Relaxed structures: Cmcm ScGe(111) on C2/c Y2GeO5(20-1)

4 cells of ScGe(111) on 2 of Y2GeO5(20-1), with [11-2] along [010]; the film is strained by +4.5% and +2.7% in the plane and −1.2% along its normal. The learned potential PET-MAD placed the film on the substrate, for up to three pairs of terminations. DFT then relaxed up to 6 Å on each side of the interface, with the rest of the substrate held and the rest of the film rigid, and the same atoms of each slab alone.

The interface (60 Ge, 100 O, 40 Sc and 40 Y atoms), relaxed in r2SCAN+rVV10:
240
Lattice="6.8037 0 0 0 18.0887 0 0 0 44.8" pbc="T T F"
O 0.301 5.425 7.201
O 3.703 14.469 7.201
O 6.477 1.491 7.924
O 3.075 10.535 7.924
Y 1.761 0.901 8.295
O 1.775 3.167 8.338
O 6.332 7.994 8.293
Y 5.163 9.945 8.295
O 5.177 12.211 8.338
O 2.93 17.039 8.293
Ge 0.658 6.602 8.393
Ge 4.06 15.646 8.393
Y 6.46 3.691 8.451
Y 3.058 12.735 8.451
O 4.326 4.53 8.755
O 0.924 13.574 8.755
O 2.235 7.182 8.968
O 5.637 16.227 8.968
O 3.589 1.698 9.335
O 0.187 10.742 9.335
Ge 3.144 3.412 9.393
Y 4.579 6.673 9.447
Ge 6.546 12.457 9.393
Y 1.177 15.717 9.447
Y 5.419 0.47 9.514
Y 2.018 9.514 9.514
O 6.78 5.779 9.855
O 4.217 8.91 9.909
O 3.378 14.824 9.855
O 0.815 17.954 9.909
O 5.957 2.582 10.422
O 2.555 11.627 10.422
O 2.55 3.971 10.932
O 5.952 13.016 10.932
O 4.052 6.583 11.491
O 0.65 15.627 11.491
Y 1.677 5.991 11.653
Y 5.079 15.036 11.653
O 2.001 8.642 11.787
O 5.403 17.686 11.787
Ge 6.177 2.994 12.084
Y 4.265 8.83 12.12
Ge 2.775 12.038 12.084
Y 0.863 17.874 12.12
O 2.874 0.806 12.287
O 6.276 9.851 12.287
O 0.079 4.545 12.46
O 3.481 13.589 12.46
O 0.011 7.137 12.739
O 3.413 16.181 12.739
O 0.49 1.869 12.797
O 3.892 10.913 12.797
Ge 0.647 8.757 12.947
Ge 4.049 17.801 12.947
Y 2.511 2.922 12.956
Y 5.913 11.966 12.956
O 4.769 3.102 13.153
O 1.368 12.147 13.153
Y 5.051 5.701 13.276
Y 1.649 14.745 13.276
O 2.731 5.162 13.495
O 6.133 14.207 13.495
O 4.457 7.795 14.08
O 1.055 16.839 14.08
O 4.457 0.207 14.558
O 1.055 9.251 14.558
O 2.731 2.84 15.142
O 6.133 11.884 15.142
Y 5.051 2.301 15.361
Y 1.649 11.345 15.361
O 4.769 4.9 15.484
O 1.368 13.944 15.484
Y 2.511 5.08 15.681
Ge 4.049 8.29 15.69
Y 5.913 14.124 15.681
Ge 0.647 17.334 15.69
O 0.49 6.133 15.841
O 3.892 15.177 15.841
O 0.011 0.865 15.898
O 3.413 9.909 15.898
O 6.792 3.41 16.372
O 2.912 7.186 16.429
O 3.39 12.454 16.372
O 6.314 16.23 16.429
Ge 6.157 5.029 16.58
Y 0.891 8.239 16.589
Ge 2.755 14.074 16.58
Y 4.293 17.283 16.589
O 5.436 8.419 16.786
O 2.034 17.464 16.786
Y 1.752 1.973 16.909
Y 5.154 11.018 16.909
O 4.072 1.435 17.128
O 0.671 10.479 17.128
O 2.347 4.068 17.712
O 5.749 13.112 17.712
O 5.749 5.524 18.191
O 2.347 14.568 18.191
O 0.671 8.157 18.775
O 4.072 17.201 18.775
Y 5.154 7.618 18.994
Y 1.752 16.663 18.994
O 2.034 1.172 19.117
O 5.436 10.217 19.117
Y 4.293 1.353 19.314
Ge 2.755 4.562 19.323
Y 0.891 10.397 19.314
Ge 6.157 13.607 19.323
O 6.314 2.406 19.473
O 3.387 6.192 19.491
O 2.912 11.45 19.473
O 6.781 15.234 19.505
O 3.923 3.488 20.042
O 3.388 8.77 20.076
O 0.473 12.503 20.096
Ge 0.659 1.325 20.229
Y 5.942 4.515 20.207
Ge 4.078 10.38 20.246
Y 2.506 13.567 20.221
O 0.112 17.748 20.192
O 1.394 4.708 20.448
O 4.764 13.776 20.398
Y 1.666 7.285 20.503
Y 5.021 16.319 20.577
O 6.157 6.724 20.746
O 2.694 15.803 20.8
O 4.458 0.327 21.227
O 0.653 9.238 21.308
O 0.987 1.972 21.801
O 4.623 10.89 21.802
O 6.123 4.558 22.442
O 2.869 13.518 22.372
Y 5.138 13.03 22.587
Y 1.617 3.969 22.744
O 1.563 6.411 22.736
Ge 4.022 0.851 22.822
Y 6.085 6.768 22.924
Ge 0.66 9.895 22.914
O 4.788 15.544 22.867
O 3.321 2.48 22.997
Y 2.362 15.684 22.959
O 4.083 7.648 23.139
O 0.359 14.314 23.11
O 2.291 10.375 23.23
O 6.643 11.405 23.341
O 2.772 17.834 23.274
O 5.517 1.177 23.645
Y 0.912 0.911 23.768
Ge 2.866 6.663 23.926
Y 1.749 12.512 23.916
Y 5.169 3.399 23.976
O 6.621 8.746 23.979
Y 4.335 10.002 23.95
Ge 6.061 15.506 24.15
O 0.521 16.809 24.103
O 3.265 4.938 24.22
O 4.047 12.223 24.353
O 0.523 3.051 24.505
O 2.366 7.695 25.235
O 5.078 16.93 25.509
Ge 5.779 5.81 26.07
Sc 0.447 8.367 26.094
Ge 6.138 14.301 26.231
Sc 3.959 12.642 26.323
Ge 2.337 1.181 26.38
Ge 2.38 10.396 26.44
Sc 0.112 17.089 26.35
Sc 0.32 3.09 26.636
Sc 3.522 4.129 26.559
Ge 1.847 14.433 26.576
Sc 3.687 16.719 26.843
Ge 4.82 1.474 26.933
Ge 5.001 9.977 26.947
Sc 3.537 7.595 26.975
Sc 0.354 11.909 27.119
Ge 1.299 5.617 27.184
Ge 1.143 7.609 28.825
Ge 4.542 3.097 28.907
Ge 4.667 12.108 28.937
Ge 1.164 16.645 28.898
Sc 2.476 1.109 29.037
Sc 5.863 5.608 28.972
Sc 2.568 10.11 29.047
Sc 5.975 14.661 28.957
Sc 5.806 0.26 29.521
Sc 2.45 13.842 29.502
Ge 0.299 2.799 29.642
Sc 2.363 4.783 29.616
Sc 5.81 9.276 29.56
Ge 3.761 16.373 29.636
Ge 3.724 7.297 29.721
Ge 0.361 11.84 29.765
Ge 3.429 0.199 31.476
Ge 0.027 4.721 31.476
Ge 3.429 9.243 31.476
Ge 0.027 13.765 31.476
Sc 4.756 2.742 31.609
Sc 1.354 7.264 31.609
Sc 4.756 11.786 31.609
Sc 1.354 16.308 31.609
Sc 1.227 1.877 32.189
Sc 4.629 6.399 32.189
Sc 1.227 10.921 32.189
Sc 4.629 15.443 32.189
Ge 2.558 4.419 32.324
Ge 5.96 8.942 32.324
Ge 2.558 13.464 32.324
Ge 5.96 17.986 32.324
Ge 5.625 1.828 34.096
Ge 2.223 6.35 34.096
Ge 5.625 10.872 34.096
Ge 2.223 15.394 34.096
Sc 0.17 4.367 34.239
Sc 3.572 8.889 34.239
Sc 0.17 13.411 34.239
Sc 3.572 17.933 34.239
Sc 3.447 3.512 34.79
Sc 0.045 8.034 34.79
Sc 3.447 12.556 34.79
Sc 0.045 17.079 34.79
Ge 1.361 1.566 34.886
Ge 4.763 6.088 34.886
Ge 1.361 10.61 34.886
Ge 4.763 15.132 34.886
Sc 5.704 1.475 36.812
Sc 2.303 5.998 36.812
Sc 5.704 10.52 36.812
Sc 2.303 15.042 36.812
Ge 1.104 3.381 36.867
Ge 4.506 7.903 36.867
Ge 1.104 12.425 36.867
Ge 4.506 16.948 36.867
Sc 2.266 0.705 37.268
Sc 5.668 5.227 37.268
Sc 2.266 9.749 37.268
Sc 5.668 14.271 37.268
Ge 3.615 3.323 37.582
Ge 0.213 7.846 37.582
Ge 3.615 12.368 37.582
Ge 0.213 16.89 37.582

The strained slab of Cmcm ScGe(111) alone (40 Ge and 40 Sc atoms), relaxed in r2SCAN+rVV10:
80
Lattice="6.8037 0 0 0 18.0887 0 0 0 25.6" pbc="T T F"
Ge 2.398 1.361 7.11
Ge 5.8 5.883 7.111
Ge 2.398 10.406 7.11
Ge 5.8 14.928 7.111
Sc 3.737 3.978 7.423
Sc 0.335 8.501 7.423
Sc 3.736 13.022 7.423
Sc 0.335 17.544 7.423
Ge 4.905 1.309 7.779
Ge 1.503 5.831 7.779
Ge 4.905 10.353 7.779
Ge 1.503 14.875 7.779
Sc 0.295 3.217 7.889
Sc 3.698 7.739 7.889
Sc 0.296 12.261 7.889
Sc 3.698 16.784 7.889
Ge 4.63 3.145 9.818
Ge 1.229 7.667 9.818
Ge 4.63 12.19 9.818
Ge 1.229 16.711 9.818
Sc 2.545 1.192 9.893
Sc 5.947 5.715 9.893
Sc 2.545 10.237 9.893
Sc 5.947 14.759 9.893
Sc 5.825 0.338 10.451
Sc 2.423 4.86 10.451
Sc 5.825 9.382 10.451
Sc 2.423 13.904 10.451
Ge 0.367 2.875 10.6
Ge 3.77 7.397 10.6
Ge 0.368 11.919 10.6
Ge 3.77 16.441 10.6
Ge 3.446 0.266 12.377
Ge 0.044 4.788 12.377
Ge 3.446 9.31 12.377
Ge 0.044 13.833 12.377
Sc 4.774 2.809 12.51
Sc 1.372 7.331 12.51
Sc 4.774 11.853 12.51
Sc 1.372 16.375 12.51
Sc 1.245 1.944 13.09
Sc 4.646 6.466 13.09
Sc 1.245 10.988 13.09
Sc 4.646 15.51 13.09
Ge 2.576 4.487 13.225
Ge 5.978 9.009 13.225
Ge 2.576 13.531 13.225
Ge 5.978 18.053 13.225
Ge 5.643 1.895 14.997
Ge 2.241 6.417 14.997
Ge 5.643 10.94 14.997
Ge 2.241 15.462 14.997
Sc 0.188 4.434 15.14
Sc 3.59 8.956 15.14
Sc 0.188 13.478 15.14
Sc 3.59 18 15.14
Sc 3.465 3.579 15.691
Sc 0.063 8.102 15.691
Sc 3.465 12.624 15.691
Sc 0.063 17.146 15.691
Ge 1.378 1.633 15.787
Ge 4.78 6.155 15.787
Ge 1.378 10.677 15.787
Ge 4.78 15.2 15.787
Sc 5.722 1.543 17.713
Sc 2.32 6.065 17.713
Sc 5.722 10.587 17.713
Sc 2.32 15.109 17.713
Ge 1.122 3.448 17.768
Ge 4.523 7.971 17.768
Ge 1.122 12.493 17.768
Ge 4.523 17.015 17.768
Sc 2.283 0.772 18.169
Sc 5.685 5.295 18.169
Sc 2.283 9.817 18.169
Sc 5.685 14.339 18.169
Ge 3.633 3.391 18.483
Ge 0.231 7.913 18.483
Ge 3.633 12.435 18.483
Ge 0.231 16.957 18.483
